Relaxed surfaces of SiGe5Nb12Te24 (P-1)

Miller indices refer to the conventional cell with roughly a = 7.5 Å, b = 10.2 Å, c = 15.2 Å, alpha = 82.4°, beta = 104.1°, gamma = 100.4°. A slab's termination, or an adsorbate's site, needn't be the most stable one. Unless it was free, the lattice is the bulk crystal's, which may come from another functional.

A (100) slab (10 Ge, 24 Nb, 2 Si and 48 Te atoms), relaxed in r2SCAN+rVV10:
84
Lattice="10.2247 0 0 2.003 15.0629 0 0 0 25.8103" pbc="T T F"
Te 4.212 0.336 7.393
Te 7.368 1.346 7.39
Te 0.847 2.473 7.398
Te 4.595 4.21 7.391
Te 8.303 5.366 7.392
Te 1.237 6.35 7.396
Te 4.94 7.51 7.395
Te 8.689 9.246 7.394
Te 2.172 10.37 7.387
Te 5.327 11.38 7.397
Te 9.077 12.556 7.418
Te 2.461 14.226 7.416
Nb 2.084 0.551 9.285
Nb 9.475 1.095 9.29
Nb 5.246 2.174 9.284
Ge 2.719 3.339 9.285
Ge 7.835 3.351 9.284
Nb 10.425 4.52 9.289
Nb 6.182 5.592 9.284
Nb 3.356 6.126 9.29
Nb 9.337 7.198 9.285
Ge 1.701 8.364 9.285
Ge 6.816 8.376 9.284
Nb 4.291 9.544 9.29
Nb 10.287 10.623 9.285
Nb 7.454 11.165 9.289
Nb 3.171 12.202 9.285
Ge 5.77 13.389 9.284
Si 10.881 13.389 9.284
Nb 8.369 14.579 9.289
Te 4.206 0.338 11.173
Te 7.37 1.347 11.189
Te 0.847 2.477 11.183
Te 4.599 4.203 11.175
Te 8.297 5.368 11.174
Te 1.239 6.351 11.184
Te 4.941 7.513 11.185
Te 8.692 9.24 11.173
Te 2.166 10.373 11.18
Te 5.331 11.381 11.183
Te 9.076 12.559 11.159
Te 2.464 14.22 11.153
Te 9.726 0.806 14.637
Te 3.252 2.533 14.626
Te 6.953 3.695 14.626
Te 10.121 4.678 14.636
Te 3.594 5.843 14.635
Te 7.346 7.569 14.627
Te 11.047 8.699 14.622
Te 3.987 9.708 14.637
Te 4.865 13.728 14.627
Te 8.03 14.736 14.63
Te 7.732 10.889 14.657
Te 11.344 12.55 14.651
Nb 3.902 0.502 16.521
Ge 1.377 1.67 16.527
Ge 6.492 1.682 16.526
Nb 9.081 2.848 16.526
Nb 4.837 3.92 16.521
Nb 2.011 4.454 16.526
Nb 7.993 5.526 16.521
Ge 5.474 6.707 16.526
Ge 10.582 6.695 16.527
Nb 2.947 7.872 16.527
Nb 8.942 8.951 16.52
Nb 6.109 9.494 16.525
Nb 1.827 10.53 16.522
Ge 4.426 11.72 16.526
Si 9.539 11.719 16.526
Nb 7.025 12.906 16.526
Nb 2.742 13.944 16.521
Nb 10.133 14.486 16.526
Te 9.729 0.8 18.416
Te 3.253 2.536 18.415
Te 6.956 3.696 18.415
Te 10.114 4.68 18.418
Te 3.598 5.836 18.419
Te 7.346 7.573 18.413
Te 11.05 8.7 18.42
Te 3.981 9.71 18.417
Te 7.735 10.883 18.394
Te 11.344 12.553 18.392
Te 4.869 13.729 18.413
Te 8.024 14.739 18.423
